Relaxed structures from a DFT study of P substituting for Cu at the Σ5 (310)[001] symmetric tilt grain boundary in θ-CuAl2

They can include metastable forms and reference structures, such as a clean host or a free molecule. Learned potentials proposed many of the starting structures, and made any amorphous part.

A periodic cell (112 Al, 55 Cu and 1 P atoms), relaxed in r2SCAN with the first 28 atoms held:
168
Lattice="9.5995 0 0 -2.3999 9.4891 0 0 0 26.7024" pbc="T T T"
Cu 1.197 1.057 0
Cu 3.603 1.057 0
Cu 5.996 1.057 0
Cu 8.403 1.057 0
Al 0 3.394 0
Al 4.8 3.394 0
Al 2.4 5.23 0
Al 7.2 5.23 0
Al 0 6.384 0
Al 4.8 6.384 0
Al 2.4 8.301 0
Al 7.2 8.301 0
Al 0 8.804 1.514
Al 4.8 8.804 1.514
Al 2.4 2.554 1.641
Al 7.2 2.554 1.641
Cu -1.173 4.744 1.987
Cu 1.174 4.744 1.987
Cu 3.627 4.744 1.987
Cu 5.973 4.744 1.987
Cu -1.173 4.744 24.716
Cu 1.174 4.744 24.716
Cu 3.627 4.744 24.716
Cu 5.973 4.744 24.716
Al 2.4 2.554 25.062
Al 7.2 2.554 25.062
Al 0 8.804 25.188
Al 4.8 8.804 25.188
Al 0 0.727 2.24
Al 4.8 0.729 2.243
Al 2.403 6.947 2.269
Al 7.201 6.942 2.274
Al -0.01 3.109 3.509
Al 4.797 3.113 3.521
Al -0.002 6.301 3.608
Al 4.803 6.298 3.618
Cu -1.198 8.556 3.783
Cu 1.195 8.561 3.781
Cu 3.604 8.556 3.788
Cu 5.996 8.558 3.783
Al 2.399 1.303 4.073
Al 7.2 1.304 4.067
Al 2.394 4.49 4.211
Al 7.198 4.489 4.211
Al 2.394 6.931 5.367
Al 7.191 6.92 5.371
Al -0.003 0.589 5.451
Al 4.796 0.586 5.455
Cu 1.189 2.821 5.713
Cu 3.594 2.827 5.745
Cu 5.995 2.818 5.73
Cu 8.388 2.823 5.736
Al -0.026 5.071 5.981
Al 4.807 5.071 6.003
Al -0.007 8.261 6.035
Al 4.802 8.266 6.045
Al 2.387 1.167 7.255
Al 7.19 1.175 7.278
Al 2.381 4.453 7.264
Al 7.186 4.394 7.356
Cu -1.204 6.631 7.611
Cu 1.19 6.646 7.59
Cu 3.603 6.644 7.612
Cu 6 6.638 7.617
Al 2.401 8.857 7.868
Al 7.194 8.864 7.87
Al -0.012 2.542 7.956
Al 4.802 2.555 7.977
Al 0.034 4.978 9.142
Al 4.797 5.012 9.201
Al -0.007 8.145 9.268
Al 4.788 8.136 9.292
Cu 1.19 0.894 9.511
Cu 3.591 0.89 9.483
Cu 5.993 0.896 9.536
Cu 8.37 0.896 9.531
Al 2.376 3.168 9.582
Al 7.224 3.197 9.722
Al 7.22 6.344 9.848
Al 2.413 6.362 9.812
Al -0.033 2.493 11.031
Al 4.885 2.562 11.004
Al 7.149 8.744 11.079
Al 2.375 8.777 11.098
Cu 1.329 4.771 11.339
Cu -1.191 4.714 11.396
Cu 6.019 4.747 11.381
Al 2.362 0.642 11.746
Al 0.023 6.905 11.702
Al 4.72 6.86 11.733
Al 7.175 0.707 11.833
P 2.731 3.086 12.073
Al 4.498 4.435 13.187
Al 7.021 3.208 13.317
Al 0.083 4.068 13.338
Al 7.176 6.132 13.307
Cu -1.239 8.447 13.309
Cu 3.575 8.448 13.347
Cu 1.174 8.471 13.331
Cu 5.969 8.453 13.33
Al -0.043 1.194 13.379
Al 4.808 1.185 13.368
Al 2.302 6.181 13.412
Al 2.361 2.889 14.383
Al 7.174 0.727 14.853
Al 2.365 0.38 15.011
Al -0.079 6.96 14.995
Al 4.805 6.991 15.008
Cu 5.959 4.759 15.238
Cu 8.312 4.753 15.258
Cu 1.154 4.822 15.384
Cu 3.543 4.831 15.393
Al 4.787 2.588 15.641
Al 7.115 8.748 15.618
Al 2.407 8.751 15.615
Al -0.079 2.588 15.714
Al 2.351 6.416 16.913
Al 7.153 6.358 16.856
Al 7.138 3.245 16.962
Cu 5.963 0.962 17.137
Al 2.358 3.24 17.11
Cu 1.159 0.934 17.176
Cu 3.565 0.946 17.185
Cu 8.345 0.952 17.154
Al -0.029 8.188 17.443
Al 4.76 8.213 17.458
Al -0.062 5.016 17.577
Al 4.77 5.028 17.565
Al -0.037 2.574 18.75
Al 4.774 2.582 18.743
Al 2.363 8.91 18.829
Al 7.152 8.901 18.825
Cu -1.237 6.671 19.087
Cu 1.16 6.674 19.116
Cu 3.568 6.685 19.107
Cu 5.965 6.667 19.088
Al 2.37 1.208 19.433
Al 7.165 1.215 19.411
Al 7.171 4.423 19.353
Al 2.372 4.464 19.436
Al -0.043 5.089 20.713
Al 4.784 5.093 20.706
Al -0.022 8.297 20.663
Al 4.783 8.31 20.653
Cu 1.179 2.842 20.982
Cu 3.581 2.842 20.98
Cu 5.982 2.848 20.973
Cu 8.377 2.841 20.971
Al -0.014 0.603 21.242
Al 4.787 0.611 21.247
Al 2.378 6.945 21.339
Al 7.174 6.94 21.327
Al 2.392 4.505 22.495
Al 7.195 4.503 22.493
Al 2.384 1.312 22.629
Al 7.188 1.315 22.625
Cu -1.203 8.565 22.916
Cu 1.189 8.572 22.922
Cu 3.597 8.57 22.912
Cu 5.988 8.571 22.918
Al -0.003 6.308 23.092
Al 4.799 6.311 23.091
Al -0.013 3.121 23.188
Al 4.791 3.119 23.188
Al 7.196 6.949 24.432
Al 2.398 6.951 24.433
Al -0.001 0.733 24.459
Al 4.801 0.733 24.461

A periodic cell (112 Al, 55 Cu and 1 P atoms), relaxed in r2SCAN with the first 28 atoms held:
168
Lattice="9.5995 0 0 -2.3999 9.4891 0 0 0 26.7024" pbc="T T T"
Cu 1.197 1.057 0
Cu 3.603 1.057 0
Cu 5.996 1.057 0
Cu 8.403 1.057 0
Al 0 3.394 0
Al 4.8 3.394 0
Al 2.4 5.23 0
Al 7.2 5.23 0
Al 0 6.384 0
Al 4.8 6.384 0
Al 2.4 8.301 0
Al 7.2 8.301 0
Al 0 8.804 1.514
Al 4.8 8.804 1.514
Al 2.4 2.554 1.641
Al 7.2 2.554 1.641
Cu -1.173 4.744 1.987
Cu 1.174 4.744 1.987
Cu 3.627 4.744 1.987
Cu 5.973 4.744 1.987
Cu -1.173 4.744 24.716
Cu 1.174 4.744 24.716
Cu 3.627 4.744 24.716
Cu 5.973 4.744 24.716
Al 2.4 2.554 25.062
Al 7.2 2.554 25.062
Al 0 8.804 25.188
Al 4.8 8.804 25.188
Al -0.002 0.727 2.242
Al 4.799 0.727 2.243
Al 2.396 6.948 2.272
Al 7.193 6.946 2.274
Al -0.009 3.116 3.514
Al 4.794 3.115 3.515
Al -0.005 6.304 3.614
Al 4.794 6.301 3.618
Cu -1.203 8.561 3.787
Cu 1.189 8.563 3.787
Cu 3.598 8.561 3.786
Cu 5.989 8.562 3.791
Al 2.395 1.304 4.075
Al 7.195 1.306 4.075
Al 2.398 4.498 4.213
Al 7.195 4.498 4.214
Al 2.379 6.933 5.372
Al 7.181 6.933 5.377
Al -0.008 0.593 5.463
Al 4.791 0.592 5.46
Cu 1.19 2.832 5.721
Cu 3.587 2.826 5.732
Cu 5.989 2.831 5.723
Cu 8.387 2.826 5.731
Al -0.02 5.075 5.994
Al 4.778 5.073 6
Al -0.019 8.278 6.044
Al 4.782 8.284 6.046
Al 2.379 1.192 7.278
Al 7.176 1.196 7.286
Al 2.382 4.41 7.338
Al 7.178 4.404 7.339
Cu -1.23 6.649 7.614
Cu 1.167 6.648 7.608
Cu 3.571 6.656 7.604
Cu 5.969 6.651 7.619
Al 2.365 8.883 7.878
Al 7.174 8.889 7.874
Al -0.018 2.55 7.958
Al 4.777 2.553 7.956
Al -0.041 4.984 9.132
Al 4.756 4.984 9.127
Al 4.762 8.197 9.243
Al -0.025 8.169 9.264
Cu 1.186 0.935 9.524
Cu 5.959 0.932 9.526
Cu 3.566 0.917 9.553
Cu 8.362 0.913 9.564
Al 2.362 3.18 9.717
Al 7.16 3.185 9.72
Al 2.349 6.355 9.813
Al 7.16 6.362 9.833
Al -0.028 2.528 11.044
Al 7.211 8.76 11.023
Al 4.759 2.531 11.079
Al 2.372 8.735 11.094
Cu 1.173 4.748 11.366
Cu 3.512 4.696 11.36
Cu 8.332 4.715 11.364
Cu 5.978 4.761 11.367
Al 4.654 6.899 11.592
Al -0.061 6.94 11.705
Al 2.354 0.668 11.828
Al 7.119 0.771 11.787
P 5.936 8.317 13.349
Al -0.005 1.236 13.354
Al 4.754 1.167 13.354
Al 2.386 3.095 13.356
Al 7.13 3.076 13.361
Al -0.04 4.187 13.354
Al 4.753 4.297 13.354
Al 7.208 5.976 13.351
Al 2.343 6.093 13.352
Cu -1.297 8.424 13.354
Cu 1.156 8.419 13.353
Cu 3.588 8.432 13.352
Al 2.352 0.665 14.879
Al 7.122 0.769 14.918
Al -0.065 6.938 15.002
Al 4.644 6.897 15.112
Cu 1.169 4.747 15.342
Cu 3.507 4.694 15.346
Cu 8.328 4.714 15.343
Cu 5.974 4.765 15.341
Al 4.761 2.534 15.628
Al 2.371 8.736 15.611
Al -0.029 2.527 15.662
Al 7.208 8.764 15.684
Al 2.347 6.355 16.892
Al 7.157 6.364 16.874
Al 2.36 3.178 16.991
Al 7.153 3.184 16.988
Cu 8.363 0.914 17.145
Cu 1.187 0.934 17.181
Cu 3.567 0.917 17.154
Cu 5.959 0.93 17.177
Al -0.022 8.171 17.443
Al 4.77 8.196 17.461
Al -0.043 4.986 17.577
Al 4.755 4.984 17.581
Al -0.014 2.553 18.747
Al 4.78 2.556 18.746
Al 2.362 8.882 18.829
Al 7.174 8.886 18.833
Cu 1.168 6.648 19.097
Cu -1.23 6.65 19.092
Cu 3.571 6.657 19.099
Cu 5.968 6.65 19.088
Al 2.379 1.195 19.426
Al 7.176 1.196 19.421
Al 2.38 4.412 19.368
Al 7.179 4.405 19.365
Al -0.022 5.074 20.711
Al 4.777 5.073 20.704
Al -0.018 8.279 20.659
Al 4.783 8.284 20.658
Cu 1.19 2.833 20.983
Cu 3.588 2.825 20.971
Cu 5.989 2.832 20.981
Cu 8.387 2.826 20.974
Al -0.006 0.594 21.239
Al 4.793 0.592 21.243
Al 2.377 6.932 21.332
Al 7.18 6.933 21.328
Al 2.396 4.498 22.488
Al 7.196 4.498 22.488
Al 2.39 1.302 22.626
Al 7.19 1.304 22.631
Cu -1.203 8.56 22.915
Cu 1.19 8.564 22.918
Cu 3.598 8.56 22.915
Cu 5.989 8.563 22.914
Al -0.001 6.304 23.086
Al 4.796 6.302 23.083
Al -0.005 3.117 23.189
Al 4.796 3.116 23.189
Al 2.395 6.947 24.431
Al 7.194 6.947 24.431
Al -0.003 0.724 24.459
Al 4.802 0.723 24.459

A slab (112 Al, 55 Cu and 1 P atoms), relaxed in r2SCAN with the first 28 atoms held:
168
Lattice="9.5995 0 0 -2.3999 9.4891 0 0 0 38.23" pbc="T T F"
Cu -1.171 4.779 16.171
Cu 1.175 4.779 16.171
Cu 3.628 4.779 16.171
Cu 5.974 4.779 16.171
Al 2.402 2.585 16.505
Al 7.201 2.585 16.505
Al 0.002 8.845 16.641
Al 4.801 8.845 16.641
Al 0.002 6.408 18.136
Al 4.801 6.408 18.136
Cu 1.198 1.093 18.152
Cu 3.605 1.093 18.152
Cu 5.998 1.093 18.152
Cu 8.405 1.093 18.152
Al 0.002 3.423 18.158
Al 4.801 3.423 18.158
Al 2.402 5.254 18.166
Al 7.201 5.254 18.166
Al 2.402 8.339 18.163
Al 7.201 8.339 18.163
Al 0.002 8.835 19.67
Al 4.801 8.835 19.67
Al 2.402 2.576 19.808
Al 7.201 2.576 19.808
Cu -1.171 4.767 20.154
Cu 1.176 4.767 20.154
Cu 3.628 4.767 20.154
Cu 5.975 4.767 20.154
Al 2.248 0.456 6.438
Al 7.235 0.19 6.488
Al -0.161 2.023 6.64
Al 4.985 6.919 6.582
Al -0.129 7.084 6.61
Cu 6.06 4.687 6.747
Cu -0.978 4.571 6.756
Cu 3.61 4.801 6.775
P 1.307 4.91 6.817
Al 2.303 8.945 6.983
Al 4.782 2.635 7.192
Al 7.184 8.683 7.242
Al 7.295 6.218 8.245
Al 2.445 6.606 8.239
Al 7.297 3.15 8.283
Al 2.349 3.192 8.383
Cu 3.568 1.005 8.634
Cu 5.991 0.981 8.611
Cu 8.381 0.94 8.707
Cu 1.161 1 8.66
Al 0.118 5.037 9.033
Al 4.808 5.067 8.973
Al 0.013 8.296 8.997
Al 4.802 8.256 8.983
Al -0.025 2.615 10.174
Al 4.795 2.622 10.167
Al 2.41 8.948 10.272
Al 7.195 8.906 10.316
Cu -1.183 6.669 10.518
Cu 1.228 6.704 10.533
Cu 3.619 6.7 10.533
Cu 6.028 6.659 10.525
Al 7.212 4.41 10.734
Al 2.401 4.457 10.774
Al 2.378 1.225 10.898
Al 7.177 1.227 10.894
Al 0.002 5.126 12.15
Al 4.812 5.126 12.136
Al 0.007 8.313 12.109
Al 4.809 8.309 12.117
Cu 1.189 2.885 12.414
Cu 3.588 2.891 12.397
Cu 5.992 2.885 12.402
Cu 8.39 2.884 12.413
Al -0.005 0.635 12.698
Al 4.79 0.637 12.683
Al 2.411 6.968 12.774
Al 7.207 6.974 12.772
Al 2.394 4.545 13.94
Al 7.193 4.542 13.938
Al 7.188 1.346 14.066
Al 2.39 1.35 14.059
Cu -1.198 8.597 14.366
Cu 1.195 8.604 14.366
Cu 3.598 8.598 14.368
Cu 5.993 8.599 14.373
Al 0.001 6.338 14.537
Al 4.797 6.337 14.532
Al -0.002 3.162 14.631
Al 4.797 3.158 14.628
Al -0.002 0.766 15.911
Al 4.795 0.77 15.909
Al 2.396 6.984 15.891
Al 7.2 6.982 15.89
Al 0.002 0.747 20.406
Al 4.8 0.746 20.407
Al 2.401 6.97 20.434
Al 7.203 6.97 20.432
Al 0.006 3.138 21.675
Al 4.804 3.138 21.675
Al 0.003 6.319 21.791
Al 4.801 6.32 21.791
Cu -1.192 8.579 21.953
Cu 1.201 8.579 21.956
Cu 3.608 8.579 21.955
Cu 6.001 8.578 21.956
Al 2.406 1.326 22.242
Al 7.206 1.325 22.241
Al 2.402 4.529 22.381
Al 7.203 4.529 22.381
Al 0.007 0.616 23.629
Al 4.807 0.616 23.628
Al 2.41 6.953 23.565
Al 7.211 6.953 23.565
Cu 1.209 2.858 23.892
Cu 3.606 2.862 23.892
Cu 6.009 2.857 23.89
Cu 8.406 2.86 23.892
Al 0.009 5.106 24.182
Al 4.809 5.105 24.183
Al 0.006 8.296 24.217
Al 4.806 8.296 24.217
Al 2.413 1.217 25.432
Al 7.214 1.217 25.432
Al 2.41 4.423 25.534
Al 7.21 4.423 25.533
Cu -1.185 6.672 25.813
Cu 1.212 6.673 25.808
Cu 3.614 6.673 25.813
Cu 6.012 6.672 25.808
Al 2.414 8.913 26.047
Al 7.214 8.912 26.049
Al 0.011 2.6 26.122
Al 4.812 2.6 26.121
Al 0.016 5.011 27.337
Al 4.816 5.01 27.337
Al 0.018 8.227 27.449
Al 4.818 8.228 27.449
Cu 1.221 0.976 27.67
Cu 3.612 0.975 27.669
Cu 6.02 0.976 27.67
Cu 8.412 0.975 27.669
Al 2.413 3.209 27.941
Al 7.213 3.209 27.942
Al 2.411 6.374 28.046
Al 7.212 6.374 28.045
Al 0.013 2.524 29.244
Al 4.813 2.524 29.244
Al 2.42 8.835 29.19
Al 7.22 8.835 29.189
Cu -1.181 4.746 29.587
Cu 1.21 4.746 29.587
Cu 3.619 4.745 29.587
Cu 6.01 4.746 29.585
Al 2.417 0.629 29.93
Al 7.217 0.629 29.93
Al 0.014 6.98 29.862
Al 4.813 6.98 29.862
Al 2.414 6.386 31.026
Al 7.214 6.385 31.026
Al 2.419 3.048 31.087
Al 7.218 3.049 31.086
Cu -1.194 8.517 31.418
Cu 1.226 8.518 31.418
Cu 3.605 8.518 31.419
Cu 6.026 8.518 31.418
Al 0.018 1.196 31.629
Al 4.815 1.197 31.629
Al 0.02 3.91 31.702
Al 4.82 3.912 31.702

A slab (112 Al, 55 Cu and 1 P atoms), relaxed in r2SCAN with the first 28 atoms held:
168
Lattice="9.5995 0 0 -2.3999 9.4891 0 0 0 38.23" pbc="T T F"
Cu -1.171 4.779 16.171
Cu 1.175 4.779 16.171
Cu 3.628 4.779 16.171
Cu 5.974 4.779 16.171
Al 2.402 2.585 16.505
Al 7.201 2.585 16.505
Al 0.002 8.845 16.641
Al 4.801 8.845 16.641
Al 0.002 6.408 18.136
Al 4.801 6.408 18.136
Cu 1.198 1.093 18.152
Cu 3.605 1.093 18.152
Cu 5.998 1.093 18.152
Cu 8.405 1.093 18.152
Al 0.002 3.423 18.158
Al 4.801 3.423 18.158
Al 2.402 5.254 18.166
Al 7.201 5.254 18.166
Al 2.402 8.339 18.163
Al 7.201 8.339 18.163
Al 0.002 8.835 19.67
Al 4.801 8.835 19.67
Al 2.402 2.576 19.808
Al 7.201 2.576 19.808
Cu -1.171 4.767 20.154
Cu 1.176 4.767 20.154
Cu 3.628 4.767 20.154
Cu 5.975 4.767 20.154
Al 2.418 0.095 6.526
Al 7.203 0.135 6.533
Al 0.028 6.9 6.611
Al 4.846 6.91 6.643
Cu 1.19 4.737 6.835
Cu 5.929 4.763 6.806
Cu 8.394 4.751 6.777
Al 0.014 2.623 7.194
Al 4.783 2.685 7.244
Al 2.425 8.699 7.166
Al 7.202 8.762 7.154
Al 7.196 3.224 8.34
Al 2.413 6.269 8.318
Al 7.202 6.334 8.294
Al 2.404 3.246 8.367
Cu 1.209 0.964 8.634
Cu 3.599 0.983 8.6
Cu 6.008 0.963 8.629
Cu 8.402 1 8.633
Al -0.006 5.062 9.038
Al 4.777 5.068 8.977
Al 0.002 8.239 8.982
Al 4.817 8.265 9.008
Al 0.014 2.61 10.168
Al 4.807 2.601 10.156
Al 2.404 8.92 10.271
Al 7.206 8.93 10.283
Cu 6.008 6.692 10.549
Cu -1.202 6.699 10.564
Cu 1.205 6.701 10.562
Cu 3.605 6.689 10.553
Al 7.214 4.448 10.753
Al 2.399 4.46 10.78
Al 2.407 1.232 10.87
Al 7.214 1.221 10.878
Al 4.807 5.121 12.137
Al 0.007 8.327 12.118
Al 4.809 8.319 12.118
Al -0.002 5.127 12.154
Cu 1.206 2.882 12.409
Cu 3.605 2.881 12.394
Cu 6.009 2.882 12.387
Cu 8.406 2.881 12.406
Al 0.005 0.637 12.695
Al 4.805 0.632 12.679
Al 2.405 6.977 12.782
Al 7.207 6.978 12.785
Al 2.399 4.537 13.942
Al 7.2 4.535 13.943
Al 2.408 1.35 14.064
Al 7.203 1.35 14.066
Cu -1.193 8.601 14.371
Cu 1.202 8.603 14.37
Cu 3.606 8.602 14.368
Cu 6.001 8.598 14.372
Al 0.002 6.34 14.544
Al 4.8 6.337 14.535
Al 0.003 3.153 14.632
Al 4.806 3.157 14.62
Al -0.002 0.769 15.911
Al 4.8 0.773 15.907
Al 2.401 6.986 15.894
Al 7.2 6.982 15.896
Al 0.003 0.753 20.407
Al 4.801 0.754 20.41
Al 2.402 6.974 20.432
Al 7.201 6.973 20.437
Al 0.004 3.143 21.683
Al 4.8 3.142 21.683
Al 0.006 6.321 21.791
Al 4.801 6.323 21.785
Cu -1.195 8.586 21.954
Cu 1.198 8.582 21.956
Cu 3.607 8.584 21.955
Cu 5.998 8.586 21.958
Al 2.397 1.33 22.245
Al 7.197 1.331 22.247
Al 2.398 4.532 22.384
Al 7.196 4.53 22.383
Al 0.003 0.618 23.638
Al 4.802 0.617 23.632
Al 2.406 6.955 23.561
Al 7.209 6.96 23.558
Cu 1.201 2.859 23.897
Cu 3.597 2.861 23.9
Cu 6.001 2.859 23.902
Cu 8.399 2.861 23.9
Al 0.008 5.109 24.18
Al 4.802 5.11 24.173
Al 0.005 8.302 24.215
Al 4.799 8.313 24.217
Al 2.402 1.219 25.447
Al 7.2 1.226 25.458
Al 2.4 4.433 25.526
Al 7.203 4.441 25.521
Cu -1.186 6.682 25.796
Cu 1.207 6.677 25.821
Cu 3.607 6.687 25.792
Cu 6.009 6.69 25.791
Al 0.005 2.605 26.141
Al 4.799 2.598 26.137
Al 2.398 8.925 26.058
Al 7.221 8.928 26.069
Al 0.025 5.03 27.349
Al 4.811 5.032 27.303
Al 4.818 8.243 27.416
Al 0.002 8.22 27.483
Cu 1.22 0.992 27.712
Cu 3.597 0.975 27.685
Cu 6.005 0.98 27.713
Cu 8.396 0.981 27.698
Al 2.403 3.228 27.938
Al 7.207 3.216 27.909
Al 2.414 6.382 28.043
Al 7.223 6.396 28.032
Al 2.415 8.835 29.202
Al 7.212 8.841 29.203
Al -0.006 2.528 29.261
Al 4.794 2.53 29.312
Cu 3.626 4.773 29.536
Cu 6.02 4.762 29.496
Cu -1.161 4.763 29.562
Cu 1.237 4.723 29.661
Al 4.829 7.036 29.803
Al 0.014 6.961 29.899
Al 2.446 0.732 29.995
Al 7.174 0.699 30.006
Al 7.147 3.176 31.068
Al 2.449 6.407 31.057
Al 7.198 6.307 31.151
Al 2.565 3.147 31.266
Cu -1.194 8.505 31.4
Cu 1.228 8.538 31.413
Cu 6.02 8.51 31.416
Cu 3.598 8.566 31.439
Al 0.017 1.174 31.639
Al 0.001 3.86 31.701
Al 4.888 4.79 31.72
Al 4.782 1.284 31.763
P 4.058 3.11 33.131

A slab (112 Al and 56 Cu atoms), relaxed in r2SCAN with the first 28 atoms held:
168
Lattice="9.5995 0 0 -2.3999 9.4891 0 0 0 38.23" pbc="T T F"
Cu -1.171 4.779 16.171
Cu 1.175 4.779 16.171
Cu 3.628 4.779 16.171
Cu 5.974 4.779 16.171
Al 2.402 2.585 16.505
Al 7.201 2.585 16.505
Al 0.002 8.845 16.641
Al 4.801 8.845 16.641
Al 0.002 6.408 18.136
Al 4.801 6.408 18.136
Cu 1.198 1.093 18.152
Cu 3.605 1.093 18.152
Cu 5.998 1.093 18.152
Cu 8.405 1.093 18.152
Al 0.002 3.423 18.158
Al 4.801 3.423 18.158
Al 2.402 5.254 18.166
Al 7.201 5.254 18.166
Al 2.402 8.339 18.163
Al 7.201 8.339 18.163
Al 0.002 8.835 19.67
Al 4.801 8.835 19.67
Al 2.402 2.576 19.808
Al 7.201 2.576 19.808
Cu -1.171 4.767 20.154
Cu 1.176 4.767 20.154
Cu 3.628 4.767 20.154
Cu 5.975 4.767 20.154
Al 2.419 0.094 6.523
Al 7.198 0.123 6.533
Al 0.026 6.897 6.608
Al 4.823 6.899 6.647
Cu 1.188 4.734 6.831
Cu 5.926 4.761 6.804
Cu 8.392 4.75 6.776
Al 7.201 8.761 7.149
Al 0.012 2.622 7.193
Al 4.78 2.683 7.243
Al 2.42 8.691 7.169
Al 7.193 3.221 8.338
Al 2.411 6.263 8.318
Al 7.199 6.333 8.292
Al 2.401 3.243 8.365
Cu 1.207 0.961 8.63
Cu 3.597 0.98 8.601
Cu 6.006 0.96 8.627
Cu 8.4 0.997 8.629
Al -0.008 5.06 9.036
Al 4.777 5.065 8.976
Al 0.001 8.236 8.98
Al 4.817 8.261 9.008
Al 0.013 2.608 10.166
Al 4.806 2.598 10.155
Al 2.404 8.917 10.271
Al 7.205 8.928 10.281
Cu 6.008 6.689 10.549
Cu -1.202 6.697 10.564
Cu 1.204 6.698 10.561
Cu 3.604 6.686 10.554
Al 7.214 4.446 10.752
Al 2.398 4.457 10.779
Al 2.406 1.23 10.868
Al 7.214 1.219 10.875
Al 4.807 5.12 12.138
Al 0.006 8.325 12.117
Al 4.808 8.318 12.117
Al -0.001 5.126 12.155
Cu 1.206 2.881 12.407
Cu 3.605 2.88 12.393
Cu 6.008 2.879 12.386
Cu 8.405 2.88 12.405
Al 0.005 0.636 12.694
Al 4.804 0.631 12.679
Al 2.404 6.976 12.782
Al 7.207 6.976 12.784
Al 2.398 4.534 13.942
Al 7.2 4.533 13.943
Al 7.202 1.349 14.066
Al 2.407 1.351 14.064
Cu -1.194 8.601 14.37
Cu 1.201 8.602 14.369
Cu 3.605 8.601 14.367
Cu 6 8.598 14.371
Al 0.003 6.339 14.545
Al 4.8 6.337 14.535
Al 0.003 3.152 14.631
Al 4.804 3.156 14.621
Al -0.002 0.768 15.91
Al 4.8 0.773 15.907
Al 2.402 6.986 15.895
Al 7.199 6.982 15.896
Al 0.002 0.752 20.406
Al 4.8 0.755 20.408
Al 2.398 6.973 20.435
Al 7.203 6.973 20.437
Al 0.004 3.143 21.682
Al 4.802 3.144 21.687
Al 0.002 6.322 21.795
Al 4.8 6.324 21.786
Cu 3.605 8.586 21.95
Cu -1.194 8.586 21.956
Cu 1.197 8.586 21.956
Cu 5.997 8.588 21.953
Al 2.401 1.335 22.248
Al 7.198 1.334 22.249
Al 2.399 4.533 22.383
Al 7.198 4.533 22.38
Al 0.002 0.625 23.63
Al 4.803 0.62 23.633
Al 2.401 6.958 23.56
Al 7.207 6.96 23.559
Cu 1.202 2.866 23.902
Cu 3.599 2.866 23.907
Cu 6.002 2.868 23.906
Cu 8.399 2.869 23.895
Al 0.002 5.11 24.189
Al 4.801 5.11 24.176
Al 0.001 8.305 24.221
Al 4.799 8.311 24.211
Al 2.403 1.224 25.444
Al 7.2 1.228 25.441
Al 7.205 4.429 25.545
Al 2.402 4.425 25.552
Cu -1.194 6.677 25.817
Cu 1.201 6.677 25.815
Cu 3.602 6.677 25.791
Cu 6.006 6.676 25.786
Al 7.215 8.923 26.047
Al 0.004 2.609 26.134
Al 4.795 2.615 26.145
Al 2.386 8.926 26.053
Al 4.801 5.031 27.348
Al 4.802 8.301 27.32
Al 0.004 5.014 27.36
Al 0.006 8.229 27.46
Cu 1.205 0.973 27.689
Cu 3.593 0.985 27.698
Cu 5.998 0.999 27.694
Cu 8.399 0.994 27.679
Al 2.401 3.218 27.984
Al 7.192 3.224 27.963
Al 2.393 6.385 28.04
Al 7.206 6.362 28.041
Al 2.401 8.849 29.227
Al 7.18 8.819 29.201
Al -0.001 2.507 29.279
Al 4.792 2.54 29.286
Cu 1.193 4.738 29.617
Cu 8.402 4.721 29.626
Cu 3.615 4.797 29.616
Cu 5.988 4.775 29.614
Al 4.791 7.075 29.61
Al -0.016 6.994 29.858
Al 7.192 0.575 29.955
Al 2.376 0.68 29.961
Al 2.326 6.392 31.03
Al 7.154 3.028 31.134
Al 7.255 6.355 31.057
Al 2.48 3.11 31.171
Cu -1.228 8.538 31.409
Cu 1.189 8.557 31.414
Cu 3.586 8.423 31.494
Cu 5.972 8.38 31.484
Cu 4.826 3.622 31.601
Al -0.133 1.134 31.65
Al 0.007 3.831 31.727
Al 4.822 1.183 31.764
Al 4.78 6.057 32.096
